Relaxed structures from a DFT study of a free-standing (110) film of 3 cation layers cut from cubic (fluorite, Fm-3m) CeO2; bare

They can include metastable forms, forms that only their symmetry keeps from distorting, and reference structures, such as a clean host or a free molecule. Many lattices were held, and may come from another functional. Learned potentials proposed many of the starting structures, and made any amorphous part.

A film (6 Ce and 12 O atoms), relaxed in r2SCAN+rVV10:
18
Lattice="5.4268 0 0 0 7.6747 0 0 0 17.8" pbc="T T F"
O 1.275 1.92 7.02
O 4.139 1.912 7.023
O 1.277 5.747 7.021
O 4.141 5.761 7.022
Ce 5.42 0 7.105
Ce 5.426 3.836 7.105
Ce 2.71 1.917 8.902
O 1.338 3.834 8.904
O 4.082 3.837 8.898
Ce 2.71 5.754 8.899
O 1.338 7.672 8.897
O 4.083 7.674 8.905
Ce 5.421 3.836 10.696
Ce 0 7.672 10.696
O 1.278 1.91 10.779
O 4.141 1.924 10.779
O 1.28 5.758 10.779
O 4.144 5.75 10.78
